Relaxed structures from a DFT study of C on Se's site in free-standing monolayer 2H-WSe2

They can include metastable forms and reference structures, such as a clean host or a free molecule. Learned potentials proposed many of the starting structures, and made any amorphous part.

A slab (CSe71W36, charge -2), relaxed in HSE06:
108
Lattice="19.7233 0 0 -9.8616 17.0809 0 0 0 19" pbc="T T F"
Se -0.001 1.898 7.679
Se 3.288 1.908 7.948
Se 16.435 1.907 7.946
Se -1.651 4.741 7.946
Se 1.653 4.74 7.948
Se -8.226 16.127 7.948
Se 8.227 16.127 7.947
Se 6.576 1.896 7.983
Se 9.862 1.897 7.999
Se 13.148 1.895 7.983
Se 8.221 4.743 7.999
Se 11.503 4.743 7.999
Se 4.943 4.752 7.977
Se 14.781 4.751 7.976
Se -3.285 7.594 7.983
Se 0.001 7.591 7.972
Se 3.286 7.594 7.983
Se 6.575 7.595 7.999
Se 9.862 7.592 8.004
Se 13.149 7.595 7.999
Se -4.93 10.439 7.999
Se -1.643 10.439 7.996
Se 1.643 10.439 7.996
Se 4.93 10.439 7.999
Se 8.215 10.437 7.999
Se 11.509 10.437 7.999
Se -6.571 13.286 7.983
Se -3.286 13.285 7.997
Se 0 13.285 7.999
Se 3.287 13.285 7.996
Se 6.572 13.286 7.983
Se 9.862 13.272 7.977
Se -4.931 16.133 7.972
Se -1.643 16.131 7.997
Se 1.643 16.131 7.996
Se 4.931 16.132 7.972
W 3.276 0.007 9.608
W 6.564 0 9.647
W 13.159 0 9.646
W 16.447 0.006 9.608
W 0 0.157 9.558
W -1.51 2.77 9.556
W 1.507 2.768 9.558
W 4.933 2.86 9.63
W 14.792 2.859 9.629
W 0 5.681 9.608
W 3.3 5.689 9.63
W 16.426 5.688 9.63
W -1.638 8.532 9.646
W 1.639 8.532 9.646
W -4.936 14.243 9.647
W 4.936 14.243 9.646
W 8.228 14.227 9.63
W 11.495 14.227 9.63
W 9.862 0 9.658
W 8.212 2.841 9.656
W 11.512 2.841 9.656
W 6.574 5.693 9.653
W 9.862 5.691 9.662
W 13.15 5.693 9.653
W -4.922 8.538 9.656
W 4.923 8.538 9.656
W 8.216 8.542 9.662
W 11.508 8.542 9.662
W -6.572 11.396 9.656
W -3.286 11.388 9.658
W 0 11.387 9.658
W 3.287 11.388 9.658
W 6.573 11.396 9.656
W 9.862 11.388 9.653
W -1.644 14.235 9.658
W 1.644 14.235 9.658
C -0.001 1.898 10.555
Se 3.205 1.918 11.252
Se 6.548 1.898 11.309
Se 9.862 1.898 11.316
Se 13.176 1.898 11.308
Se 16.519 1.917 11.252
Se -1.618 4.664 11.252
Se 1.62 4.664 11.252
Se 4.919 4.738 11.301
Se 8.213 4.74 11.317
Se 11.512 4.74 11.317
Se 14.806 4.737 11.3
Se -3.273 7.569 11.308
Se 0 7.552 11.296
Se 3.274 7.569 11.308
Se 6.568 7.589 11.317
Se 9.862 7.592 11.321
Se 13.156 7.589 11.317
Se -4.93 10.439 11.316
Se -1.642 10.427 11.313
Se 1.642 10.427 11.313
Se 4.931 10.439 11.316
Se 8.217 10.446 11.317
Se 11.507 10.445 11.317
Se -6.587 13.308 11.308
Se -3.296 13.292 11.313
Se 0 13.285 11.318
Se 3.296 13.292 11.313
Se 6.588 13.308 11.308
Se 9.862 13.3 11.3
Se -1.654 16.136 11.313
Se 1.654 16.136 11.313
Se -8.276 16.193 11.252
Se -4.965 16.152 11.296
Se 4.966 16.152 11.296
Se 8.276 16.194 11.252

A slab (CSe71W36), relaxed in HSE06:
108
Lattice="19.7233 0 0 -9.8616 17.0809 0 0 0 19" pbc="T T F"
Se 0 1.898 7.715
Se 3.319 1.888 7.887
Se 6.588 1.896 7.941
Se 13.135 1.896 7.941
Se 16.404 1.888 7.887
Se 4.935 4.747 7.939
Se 14.788 4.747 7.939
Se -1.651 4.777 7.887
Se 1.651 4.777 7.887
Se -3.292 7.604 7.941
Se 0 7.619 7.922
Se 3.293 7.604 7.941
Se -1.645 10.446 7.949
Se 1.645 10.446 7.949
Se -6.566 13.274 7.941
Se -3.281 13.28 7.949
Se 3.281 13.28 7.949
Se 6.566 13.274 7.941
Se 9.862 13.28 7.939
Se -8.194 16.109 7.887
Se -4.906 16.118 7.922
Se -1.636 16.129 7.949
Se 1.636 16.129 7.949
Se 4.907 16.118 7.922
Se 8.194 16.109 7.887
Se 9.862 1.899 7.957
Se 8.22 4.746 7.959
Se 11.503 4.746 7.959
Se 6.577 7.593 7.959
Se 9.862 7.591 7.965
Se 13.147 7.593 7.959
Se -4.932 10.437 7.957
Se 4.932 10.437 7.957
Se 8.218 10.435 7.959
Se 11.505 10.435 7.959
Se 0 13.285 7.953
W 0 0.049 9.491
W -1.601 2.822 9.491
W 1.601 2.822 9.491
W 9.862 -0.001 9.615
W 4.922 2.835 9.582
W 8.215 2.845 9.616
W 11.508 2.845 9.616
W 14.801 2.835 9.582
W -3.273 5.692 9.582
W 0 5.701 9.556
W 3.273 5.692 9.582
W 6.569 5.691 9.614
W 9.862 5.692 9.624
W 13.154 5.691 9.614
W -4.928 8.538 9.616
W -1.642 8.542 9.601
W 1.642 8.542 9.601
W 4.928 8.538 9.616
W 8.217 8.541 9.624
W 11.507 8.541 9.624
W -6.575 11.39 9.616
W -3.287 11.387 9.615
W 0 11.388 9.614
W 3.287 11.387 9.615
W 6.575 11.39 9.616
W 9.862 11.393 9.614
W -8.213 14.247 9.582
W -4.929 14.234 9.601
W -1.643 14.234 9.614
W 1.643 14.234 9.614
W 4.929 14.234 9.601
W 8.213 14.247 9.582
W -6.568 17.077 9.556
W -3.286 17.079 9.601
W 3.286 17.079 9.601
W 6.568 17.077 9.556
C 0 1.898 10.307
Se 3.22 1.892 11.203
Se 16.504 1.892 11.203
Se -1.604 4.689 11.203
Se 1.605 4.689 11.203
Se -8.247 16.193 11.203
Se 8.247 16.193 11.203
Se 6.554 1.895 11.264
Se 9.862 1.897 11.278
Se 13.169 1.895 11.264
Se 4.905 4.73 11.253
Se 8.21 4.741 11.28
Se 11.513 4.741 11.28
Se 14.818 4.73 11.253
Se -3.274 7.575 11.264
Se 0 7.574 11.25
Se 3.274 7.575 11.264
Se 6.568 7.586 11.28
Se 9.862 7.591 11.285
Se 13.156 7.586 11.28
Se -4.93 10.439 11.278
Se -1.642 10.433 11.273
Se 1.642 10.433 11.273
Se 4.93 10.439 11.278
Se 8.219 10.447 11.28
Se 11.504 10.447 11.28
Se -6.582 13.304 11.264
Se -3.291 13.289 11.273
Se 0 13.285 11.276
Se 3.292 13.289 11.273
Se 6.582 13.304 11.264
Se 9.862 13.315 11.253
Se -4.946 16.141 11.25
Se -1.649 16.134 11.273
Se 1.649 16.134 11.273
Se 4.946 16.141 11.25

A slab (CSe71W36, charge -1, net moment 1 μB), relaxed in HSE06:
108
Lattice="19.7233 0 0 -9.8616 17.0809 0 0 0 19" pbc="T T F"
Se 0 1.898 7.699
Se 3.301 1.896 7.91
Se 16.423 1.896 7.91
Se -1.649 4.757 7.91
Se 1.649 4.757 7.91
Se 0 7.606 7.943
Se -8.21 16.121 7.91
Se -4.918 16.124 7.943
Se 4.918 16.124 7.943
Se 8.21 16.121 7.91
Se 6.58 1.896 7.96
Se 9.862 1.898 7.976
Se 13.144 1.896 7.96
Se 4.937 4.748 7.955
Se 8.22 4.744 7.977
Se 11.504 4.744 7.977
Se 14.787 4.748 7.955
Se -3.289 7.597 7.96
Se 3.289 7.597 7.96
Se 6.575 7.593 7.977
Se 9.862 7.591 7.984
Se 13.148 7.593 7.977
Se -4.931 10.438 7.976
Se -1.644 10.442 7.97
Se 1.644 10.442 7.97
Se 4.932 10.438 7.976
Se 8.217 10.437 7.977
Se 11.507 10.437 7.977
Se -6.57 13.281 7.96
Se -3.284 13.282 7.97
Se 0 13.285 7.973
Se 3.284 13.282 7.97
Se 6.571 13.281 7.96
Se 9.862 13.279 7.955
Se -1.639 16.13 7.97
Se 1.64 16.13 7.97
W 0 0.103 9.516
W -1.554 2.795 9.516
W 1.555 2.795 9.516
W 3.285 0.001 9.576
W 6.569 -0.001 9.621
W 9.862 -0.001 9.634
W 13.154 -0.001 9.621
W 16.439 0.001 9.576
W 4.92 2.845 9.602
W 8.213 2.843 9.634
W 11.511 2.843 9.634
W 14.804 2.845 9.602
W -3.28 5.685 9.602
W 0 5.691 9.576
W 3.28 5.685 9.602
W 6.57 5.691 9.631
W 9.862 5.691 9.641
W 13.154 5.691 9.631
W -4.925 8.537 9.634
W -1.64 8.536 9.621
W 1.64 8.536 9.62
W 4.925 8.537 9.634
W 8.216 8.541 9.641
W 11.508 8.541 9.641
W -6.574 11.394 9.634
W -3.286 11.387 9.634
W 0 11.387 9.633
W 3.287 11.387 9.634
W 6.575 11.394 9.634
W 9.862 11.393 9.631
W -8.222 14.244 9.602
W -4.932 14.239 9.621
W -1.644 14.234 9.633
W 1.644 14.234 9.633
W 4.933 14.239 9.621
W 8.222 14.244 9.602
C 0 1.898 10.471
Se 3.206 1.902 11.223
Se 16.518 1.902 11.223
Se -1.606 4.672 11.223
Se 1.606 4.672 11.223
Se -8.263 16.201 11.223
Se 8.263 16.201 11.223
Se 6.547 1.896 11.282
Se 9.862 1.897 11.294
Se 13.176 1.896 11.282
Se 4.907 4.731 11.273
Se 8.21 4.74 11.296
Se 11.514 4.74 11.296
Se 14.817 4.731 11.273
Se -3.272 7.569 11.281
Se 0 7.561 11.269
Se 3.273 7.569 11.282
Se 6.567 7.587 11.296
Se 9.862 7.591 11.301
Se 13.157 7.587 11.296
Se -4.93 10.438 11.294
Se -1.642 10.429 11.29
Se 1.643 10.429 11.29
Se 4.931 10.438 11.294
Se 8.219 10.447 11.296
Se 11.505 10.447 11.296
Se -6.587 13.309 11.282
Se -3.294 13.291 11.29
Se 0 13.285 11.294
Se 3.295 13.291 11.29
Se 6.587 13.309 11.281
Se 9.862 13.313 11.273
Se -4.957 16.147 11.269
Se -1.652 16.135 11.29
Se 1.652 16.135 11.29
Se 4.957 16.147 11.269

A slab (CSe71W36), relaxed in rev-vdW-DF2:
108
Lattice="19.8263 0 0 -9.9132 17.1701 0 0 0 19" pbc="T T F"
Se 0 1.908 7.686
Se 3.332 1.899 7.881
Se 6.622 1.905 7.931
Se 9.913 1.909 7.946
Se 13.205 1.905 7.931
Se 16.494 1.899 7.881
Se -1.658 4.798 7.881
Se 1.658 4.798 7.881
Se 4.96 4.771 7.928
Se 8.263 4.771 7.948
Se 11.563 4.771 7.948
Se 14.866 4.772 7.928
Se -3.309 7.644 7.931
Se 3.309 7.644 7.931
Se 6.611 7.632 7.948
Se 13.216 7.632 7.948
Se 0 7.658 7.911
Se -4.958 10.492 7.946
Se -1.654 10.501 7.938
Se 1.654 10.5 7.939
Se 4.958 10.492 7.946
Se 8.261 10.491 7.948
Se 11.565 10.491 7.948
Se -6.6 13.344 7.931
Se -3.298 13.35 7.939
Se 3.299 13.35 7.938
Se 6.6 13.344 7.931
Se 0 13.355 7.941
Se 9.913 13.351 7.929
Se -8.239 16.197 7.881
Se -4.933 16.203 7.911
Se -1.645 16.214 7.938
Se 1.645 16.214 7.939
Se 4.933 16.203 7.911
Se 8.239 16.197 7.881
Se 9.913 7.631 7.954
W 0 0.063 9.505
W -1.598 2.83 9.505
W 1.598 2.83 9.505
W 9.913 0 9.624
W 4.948 2.851 9.593
W 8.258 2.86 9.626
W 11.569 2.86 9.626
W 14.878 2.851 9.593
W -3.291 5.721 9.593
W 0 5.733 9.567
W 3.291 5.722 9.592
W 6.603 5.72 9.623
W 9.913 5.722 9.633
W 13.223 5.72 9.623
W -4.954 8.583 9.626
W -1.65 8.587 9.611
W 1.65 8.586 9.611
W 4.954 8.583 9.626
W 8.26 8.586 9.633
W 11.567 8.586 9.633
W -3.304 11.447 9.624
W 0 11.447 9.622
W 3.304 11.447 9.624
W -6.609 11.45 9.626
W 6.609 11.45 9.626
W 9.913 11.453 9.623
W -8.256 14.321 9.593
W -4.954 14.31 9.611
W -1.652 14.308 9.622
W 1.652 14.308 9.622
W 4.954 14.31 9.611
W 8.256 14.321 9.593
W -6.601 17.165 9.567
W -3.304 17.168 9.611
W 3.304 17.168 9.611
W 6.6 17.165 9.567
C 0 1.908 10.349
Se 3.235 1.902 11.232
Se 16.591 1.902 11.232
Se -1.613 4.712 11.232
Se 1.613 4.713 11.232
Se -8.291 16.279 11.232
Se 8.29 16.279 11.232
Se 6.589 1.904 11.293
Se 9.913 1.907 11.307
Se 13.238 1.904 11.293
Se 4.931 4.754 11.282
Se 8.253 4.766 11.309
Se 11.573 4.766 11.309
Se 14.896 4.755 11.282
Se -3.291 7.616 11.293
Se 0 7.615 11.281
Se 3.291 7.616 11.293
Se 6.602 7.626 11.309
Se 9.913 7.631 11.314
Se 13.224 7.626 11.309
Se -4.956 10.493 11.307
Se -1.651 10.488 11.301
Se 1.651 10.488 11.301
Se 4.956 10.493 11.307
Se 8.262 10.501 11.309
Se 11.564 10.501 11.309
Se -6.616 13.374 11.293
Se -3.308 13.358 11.301
Se 0 13.355 11.304
Se 3.308 13.358 11.301
Se 6.616 13.374 11.293
Se 9.913 13.385 11.282
Se -4.971 16.224 11.281
Se -1.657 16.218 11.301
Se 1.657 16.218 11.301
Se 4.971 16.225 11.281

A slab (CSe161W81), relaxed in r2SCAN+rVV10:
243
Lattice="29.6926 0 0 -14.8463 25.7145 0 0 0 19" pbc="T T F"
Se 0 1.905 7.662
Se 3.332 1.895 7.865
Se 6.621 1.901 7.934
Se 23.072 1.901 7.935
Se 26.361 1.895 7.865
Se -1.658 4.795 7.865
Se 1.657 4.795 7.865
Se 4.958 4.767 7.926
Se 24.735 4.767 7.926
Se -3.307 7.64 7.935
Se 3.307 7.64 7.934
Se 0 7.656 7.91
Se -11.533 21.888 7.934
Se 11.533 21.888 7.934
Se 14.846 21.895 7.925
Se -13.172 24.739 7.865
Se -9.865 24.744 7.909
Se 9.865 24.744 7.909
Se 13.172 24.739 7.865
Se 9.909 1.905 7.975
Se 13.2 1.906 7.994
Se 16.492 1.906 7.994
Se 19.784 1.905 7.975
Se 8.257 4.765 7.966
Se 11.553 4.764 7.992
Se 14.846 4.764 8.001
Se 18.14 4.764 7.992
Se 21.435 4.765 7.966
Se 6.606 7.626 7.966
Se 9.903 7.622 7.991
Se 13.199 7.621 8.004
Se 16.494 7.621 8.004
Se 19.789 7.622 7.991
Se 23.087 7.626 7.966
Se -4.955 10.486 7.975
Se -1.653 10.497 7.959
Se 1.653 10.497 7.959
Se 4.955 10.486 7.975
Se 8.253 10.48 7.992
Se 11.55 10.477 8.004
Se 14.846 10.476 8.009
Se 18.143 10.477 8.004
Se 21.44 10.48 7.992
Se -6.601 13.336 7.994
Se -3.302 13.343 7.986
Se 0 13.346 7.982
Se 3.302 13.343 7.985
Se 6.601 13.336 7.993
Se 9.899 13.332 8
Se 13.198 13.331 8.004
Se 16.495 13.331 8.004
Se 19.793 13.332 8.001
Se -8.247 16.187 7.994
Se -4.948 16.191 7.994
Se -1.649 16.195 7.994
Se 1.649 16.195 7.994
Se 4.948 16.191 7.994
Se 8.247 16.187 7.993
Se 11.547 16.185 7.992
Se 14.846 16.184 7.991
Se 18.146 16.185 7.992
Se -9.892 19.038 7.975
Se -6.592 19.041 7.985
Se -3.295 19.046 7.994
Se 0 19.048 7.998
Se 3.295 19.046 7.994
Se 6.592 19.041 7.985
Se 9.892 19.038 7.975
Se 13.195 19.038 7.965
Se 16.498 19.038 7.966
Se -8.232 21.891 7.958
Se -4.938 21.899 7.981
Se -1.646 21.903 7.994
Se 1.646 21.903 7.994
Se 4.938 21.899 7.981
Se 8.232 21.891 7.958
Se -6.579 24.755 7.958
Se -3.29 24.76 7.985
Se 0 24.761 7.994
Se 3.29 24.76 7.986
Se 6.579 24.755 7.958
W 0 0.064 9.466
W -1.594 2.825 9.466
W 1.594 2.825 9.466
W 0 5.723 9.537
W -11.54 25.71 9.537
W 11.54 25.71 9.537
W 9.897 0 9.639
W 19.795 0 9.639
W 4.938 2.845 9.568
W 24.754 2.845 9.569
W 8.242 2.855 9.624
W 21.45 2.855 9.624
W -3.283 5.712 9.569
W 3.283 5.712 9.568
W 6.59 5.709 9.616
W 9.893 5.712 9.648
W 19.8 5.712 9.649
W 23.103 5.709 9.616
W -4.944 8.568 9.624
W -1.647 8.573 9.6
W 1.647 8.573 9.6
W 4.944 8.568 9.624
W 8.244 8.569 9.648
W 21.449 8.569 9.649
W -3.299 11.429 9.639
W 0 11.43 9.631
W 3.299 11.429 9.639
W 13.197 17.148 9.648
W 16.496 17.148 9.648
W -11.548 20.006 9.624
W -8.248 20.001 9.639
W 8.248 20.001 9.638
W 11.548 20.006 9.624
W 14.846 20.01 9.615
W -13.191 22.873 9.568
W -9.895 22.859 9.599
W -6.597 22.857 9.631
W 6.597 22.857 9.631
W 9.895 22.859 9.599
W 13.191 22.873 9.568
W -8.248 25.712 9.599
W 8.248 25.712 9.599
W 13.197 0 9.657
W 16.496 0 9.657
W 11.545 2.857 9.653
W 14.846 2.857 9.662
W 18.148 2.857 9.653
W 13.195 5.714 9.665
W 16.497 5.714 9.665
W 11.545 8.57 9.666
W 14.846 8.571 9.673
W 18.147 8.57 9.666
W -6.597 11.427 9.653
W 6.597 11.427 9.653
W 9.896 11.428 9.665
W 13.196 11.429 9.672
W 16.496 11.429 9.672
W 19.796 11.428 9.665
W -8.248 14.286 9.662
W -4.949 14.286 9.658
W -1.65 14.286 9.653
W 1.65 14.286 9.653
W 4.949 14.286 9.657
W 8.248 14.286 9.662
W 11.547 14.287 9.665
W 14.846 14.288 9.666
W 18.145 14.287 9.665
W -9.898 17.145 9.653
W -6.599 17.143 9.657
W -3.299 17.143 9.661
W 0 17.143 9.662
W 3.299 17.143 9.661
W 6.599 17.143 9.657
W 9.898 17.145 9.653
W -4.949 20 9.653
W -1.65 20 9.662
W 1.65 20 9.662
W 4.949 20 9.653
W -3.299 22.857 9.653
W 0 22.858 9.661
W 3.299 22.857 9.653
C 0 1.905 10.3
Se 3.222 1.899 11.183
Se 26.47 1.899 11.184
Se -1.606 4.698 11.184
Se 1.606 4.698 11.184
Se 4.912 4.741 11.246
Se 24.781 4.741 11.246
Se 0 7.592 11.246
Se 14.846 21.948 11.246
Se -13.23 24.832 11.183
Se -9.921 24.776 11.246
Se 9.921 24.776 11.246
Se 13.23 24.832 11.183
Se 6.566 1.901 11.263
Se 9.88 1.904 11.303
Se 13.191 1.905 11.323
Se 16.501 1.905 11.323
Se 19.812 1.904 11.304
Se 23.127 1.901 11.263
Se 8.225 4.754 11.294
Se 11.536 4.759 11.321
Se 14.846 4.76 11.33
Se 18.156 4.759 11.321
Se 21.467 4.754 11.294
Se -3.279 7.593 11.263
Se 3.28 7.593 11.263
Se 6.58 7.603 11.294
Se 9.885 7.612 11.319
Se 13.192 7.616 11.333
Se 16.5 7.616 11.333
Se 19.807 7.612 11.32
Se 23.112 7.603 11.294
Se -4.94 10.462 11.304
Se -1.645 10.459 11.288
Se 1.645 10.459 11.288
Se 4.94 10.462 11.303
Se 8.24 10.468 11.32
Se 11.542 10.474 11.333
Se 14.846 10.476 11.338
Se 18.15 10.474 11.333
Se 21.453 10.468 11.321
Se -6.595 13.329 11.323
Se -3.297 13.325 11.315
Se 0 13.323 11.311
Se 3.297 13.325 11.315
Se 6.596 13.329 11.322
Se 9.896 13.334 11.329
Se 13.196 13.339 11.333
Se 16.496 13.339 11.333
Se 19.797 13.334 11.33
Se -8.251 16.196 11.323
Se -4.95 16.19 11.324
Se -1.65 16.187 11.324
Se 1.65 16.187 11.324
Se 4.95 16.19 11.324
Se 8.251 16.195 11.322
Se 11.55 16.202 11.32
Se 14.846 16.205 11.319
Se 18.143 16.202 11.321
Se -3.303 19.049 11.324
Se 0 19.048 11.327
Se 3.303 19.049 11.324
Se -9.906 19.063 11.303
Se -6.605 19.054 11.315
Se 6.605 19.054 11.315
Se 9.906 19.063 11.303
Se 13.201 19.072 11.294
Se 16.491 19.072 11.294
Se -11.56 21.935 11.263
Se -8.261 21.918 11.288
Se -4.958 21.91 11.311
Se -1.653 21.907 11.324
Se 1.653 21.907 11.324
Se 4.958 21.91 11.311
Se 8.261 21.917 11.288
Se 11.56 21.935 11.263
Se -6.616 24.767 11.288
Se -3.308 24.764 11.315
Se 0 24.764 11.324
Se 3.308 24.764 11.315
Se 6.616 24.767 11.288

A slab (CSe71W36, charge -1, net moment 1 μB), relaxed in rev-vdW-DF2:
108
Lattice="19.8263 0 0 -9.9132 17.1701 0 0 0 19" pbc="T T F"
Se 0 1.908 7.673
Se 3.318 1.907 7.901
Se 6.615 1.905 7.947
Se 13.212 1.905 7.947
Se 16.508 1.907 7.901
Se -1.658 4.782 7.901
Se 1.658 4.782 7.901
Se 4.961 4.772 7.943
Se 14.865 4.772 7.943
Se -3.305 7.638 7.947
Se 0 7.646 7.93
Se 3.305 7.638 7.947
Se 9.913 13.35 7.943
Se -6.604 13.351 7.947
Se 6.603 13.351 7.947
Se -8.253 16.206 7.901
Se -4.944 16.209 7.929
Se 4.944 16.209 7.93
Se 8.253 16.205 7.901
Se 9.913 1.908 7.963
Se 8.262 4.769 7.964
Se 11.564 4.769 7.964
Se 6.609 7.633 7.964
Se 9.913 7.631 7.97
Se 13.217 7.633 7.964
Se -4.957 10.493 7.963
Se -1.653 10.498 7.957
Se 1.653 10.498 7.957
Se 4.957 10.493 7.963
Se 8.26 10.492 7.964
Se 11.566 10.492 7.964
Se -3.301 13.352 7.957
Se 0 13.355 7.959
Se 3.301 13.352 7.957
Se -1.648 16.214 7.957
Se 1.648 16.214 7.957
W 0 0.108 9.527
W -1.558 2.808 9.527
W 1.558 2.808 9.528
W 3.303 0.001 9.585
W 6.604 -0.002 9.627
W 9.913 -0.001 9.64
W 13.222 -0.002 9.628
W 16.523 0.001 9.585
W 4.948 2.859 9.61
W 8.255 2.858 9.641
W 11.571 2.858 9.641
W 14.878 2.859 9.61
W -3.298 5.718 9.61
W 0 5.723 9.585
W 3.298 5.718 9.61
W 6.603 5.72 9.638
W 9.913 5.721 9.648
W 13.223 5.721 9.638
W -4.95 8.582 9.641
W -1.648 8.582 9.627
W 1.648 8.582 9.627
W 4.95 8.582 9.641
W 8.259 8.586 9.648
W 11.567 8.586 9.648
W -3.304 11.447 9.64
W 0 11.447 9.639
W 3.304 11.447 9.64
W -6.608 11.454 9.641
W 6.608 11.454 9.641
W 9.913 11.453 9.638
W -8.263 14.317 9.61
W -4.958 14.314 9.627
W -1.652 14.309 9.639
W 1.652 14.309 9.639
W 4.957 14.314 9.628
W 8.262 14.317 9.61
C 0 1.908 10.478
Se 3.224 1.912 11.25
Se -8.305 16.284 11.25
Se 6.583 1.905 11.309
Se 9.913 1.907 11.321
Se 13.243 1.905 11.309
Se 16.603 1.912 11.25
Se -1.616 4.698 11.25
Se 1.616 4.698 11.25
Se 4.933 4.756 11.3
Se 8.253 4.765 11.322
Se 11.573 4.765 11.323
Se 14.893 4.756 11.3
Se -3.289 7.611 11.309
Se 0 7.603 11.297
Se 3.289 7.61 11.309
Se 6.601 7.627 11.322
Se 9.913 7.631 11.327
Se 13.225 7.627 11.323
Se -4.956 10.494 11.321
Se -1.651 10.485 11.316
Se 1.651 10.485 11.316
Se 4.955 10.494 11.321
Se 8.261 10.502 11.322
Se 11.565 10.502 11.322
Se -6.619 13.378 11.309
Se -3.311 13.36 11.316
Se 0 13.355 11.32
Se 3.311 13.36 11.316
Se 6.619 13.378 11.309
Se 9.913 13.382 11.3
Se -4.982 16.231 11.297
Se -1.66 16.219 11.316
Se 1.66 16.219 11.317
Se 4.981 16.231 11.297
Se 8.305 16.284 11.25
